Relaxed surfaces of RhTe2 (P-3m1)

Miller indices refer to the conventional cell with roughly a = 3.9 Å, c = 5.5 Å. A slab's termination, or an adsorbate's site, needn't be the most stable one. Unless it was free, the lattice is the bulk crystal's, which may come from another functional.

A (0001) slab with OH added as an adsorbate (HORh6Te12), relaxed in RPBE with the first 9 atoms held:
20
Lattice="0 6.7964 0 -5.8859 3.3982 0 0 0 22.5413" pbc="T T F"
Te -1.962 1.133 5.727
Te -3.924 4.531 5.727
Te 0 4.531 5.727
Rh 0 0 7.178
Rh -1.962 3.398 7.178
Rh -3.924 6.796 7.178
Te -3.924 2.265 8.58
Te 0 2.265 8.58
Te -1.962 5.664 8.58
Te -3.926 4.528 11.501
Te 0 4.516 11.517
Te -1.96 7.926 11.501
Rh -2.032 3.424 12.975
Rh 0 6.725 12.968
Rh -3.854 6.823 12.975
Te 0 2.252 14.12
Te -1.952 5.656 14.43
Te -3.934 9.054 14.43
O 0 2.06 16.155
H 0 2.952 16.546

A (0001) slab with H added as an adsorbate (HRh6Te12), relaxed in RPBE with the first 9 atoms held:
19
Lattice="0 6.7964 0 -5.8859 3.3982 0 0 0 22.5413" pbc="T T F"
Te -1.962 1.133 5.727
Te -3.924 4.531 5.727
Te 0 4.531 5.727
Rh 0 0 7.178
Rh -1.962 3.398 7.178
Rh -3.924 6.796 7.178
Te -3.924 2.265 8.58
Te 0 2.265 8.58
Te -1.962 5.664 8.58
Te -3.921 4.53 11.512
Te 0 4.534 11.512
Te -1.964 7.928 11.512
Rh -2.026 3.435 12.959
Rh 0 6.723 12.959
Rh -3.86 6.833 12.959
Te 0 2.265 14.185
Te -3.924 2.265 14.423
Te -1.962 5.664 14.423
H 0 2.265 15.905

A (0001) slab with H added as an adsorbate (HRh6Te12), relaxed in RPBE with the first 9 atoms held:
19
Lattice="0 6.7964 0 -5.8859 3.3982 0 0 0 22.5413" pbc="T T F"
Te -1.962 1.133 5.727
Te -3.924 4.531 5.727
Te 0 4.531 5.727
Rh 0 0 7.178
Rh -1.962 3.398 7.178
Rh -3.924 6.796 7.178
Te -3.924 2.265 8.58
Te 0 2.265 8.58
Te -1.962 5.664 8.58
Te -1.909 1.11 11.532
Te -3.977 4.508 11.532
Te 0 4.586 11.52
Rh -1.96 3.407 12.871
Rh -3.925 6.805 12.871
Rh 0 6.795 13.147
Te -3.793 2.201 14.387
Te 0 2.408 14.38
Te -2.093 5.599 14.387
H 0 6.72 14.722

A (0001) slab with S added as an adsorbate (Rh6STe12), relaxed in RPBE with the first 9 atoms held:
19
Lattice="0 6.7964 0 -5.8859 3.3982 0 0 0 22.5413" pbc="T T F"
Te -1.962 1.133 5.727
Te -3.924 4.531 5.727
Te 0 4.531 5.727
Rh 0 0 7.178
Rh -1.962 3.398 7.178
Rh -3.924 6.796 7.178
Te -3.924 2.265 8.58
Te 0 2.265 8.58
Te -1.962 5.664 8.58
Te -1.976 1.141 11.304
Te -3.992 4.411 11.75
Te -5.816 8.048 11.75
Rh -1.841 3.252 12.972
Rh -3.736 6.765 12.972
Rh -0.327 0.189 13.149
Te -2.068 5.405 14.497
Te -5.715 5.885 14.497
Te -3.171 1.831 14.772
S -5.223 3.015 15.276

A (0001) slab with S added as an adsorbate (Rh6STe12), relaxed in RPBE with the first 9 atoms held:
19
Lattice="0 6.7964 0 -5.8859 3.3982 0 0 0 22.5413" pbc="T T F"
Te -1.962 1.133 5.727
Te -3.924 4.531 5.727
Te 0 4.531 5.727
Rh 0 0 7.178
Rh -1.962 3.398 7.178
Rh -3.924 6.796 7.178
Te -3.924 2.265 8.58
Te 0 2.265 8.58
Te -1.962 5.664 8.58
Te -2.054 1.186 11.449
Te -0.208 4.589 12.172
Te -4.078 4.682 12.172
Rh -2.18 3.061 13.201
Rh -3.74 7.154 13.201
Rh -0.428 0.247 13.362
Te -4.274 2.467 14.725
Te -0.428 2.322 15.062
Te -2.225 6.006 15.062
S -1.799 1.039 16.719

A (0001) slab with S added as an adsorbate (Rh6STe12), relaxed in RPBE with the first 9 atoms held:
19
Lattice="0 6.7964 0 -5.8859 3.3982 0 0 0 22.5413" pbc="T T F"
Te -1.962 1.133 5.727
Te -3.924 4.531 5.727
Te 0 4.531 5.727
Rh 0 0 7.178
Rh -1.962 3.398 7.178
Rh -3.924 6.796 7.178
Te -3.924 2.265 8.58
Te 0 2.265 8.58
Te -1.962 5.664 8.58
Te -1.953 1.138 11.451
Te -3.933 4.536 11.451
Te 0 4.521 11.451
Rh -2.004 3.423 12.894
Rh 0 6.748 12.894
Rh -3.882 6.821 12.894
Te 0 2.265 14.236
Te -3.924 2.265 14.344
Te -1.962 5.664 14.344
S 0 2.265 16.524

A (0001) slab with CO added as an adsorbate (CORh6Te12), relaxed in RPBE with the first 9 atoms held:
20
Lattice="0 6.7964 0 -5.8859 3.3982 0 0 0 22.5413" pbc="T T F"
Te -1.962 1.133 5.727
Te -3.924 4.531 5.727
Te 0 4.531 5.727
Rh 0 0 7.178
Rh -1.962 3.398 7.178
Rh -3.924 6.796 7.178
Te -3.924 2.265 8.58
Te 0 2.265 8.58
Te -1.962 5.664 8.58
Te -1.953 1.128 11.459
Te -3.923 4.54 11.456
Te -0.007 4.526 11.457
Rh -5.87 3.39 12.871
Rh -1.975 3.392 12.87
Rh -3.924 6.811 12.87
Te -3.922 2.265 14.334
Te 0 2.266 14.308
Te -1.961 5.664 14.308
C -0.779 0.52 18.754
O -1.721 7.788 19.191
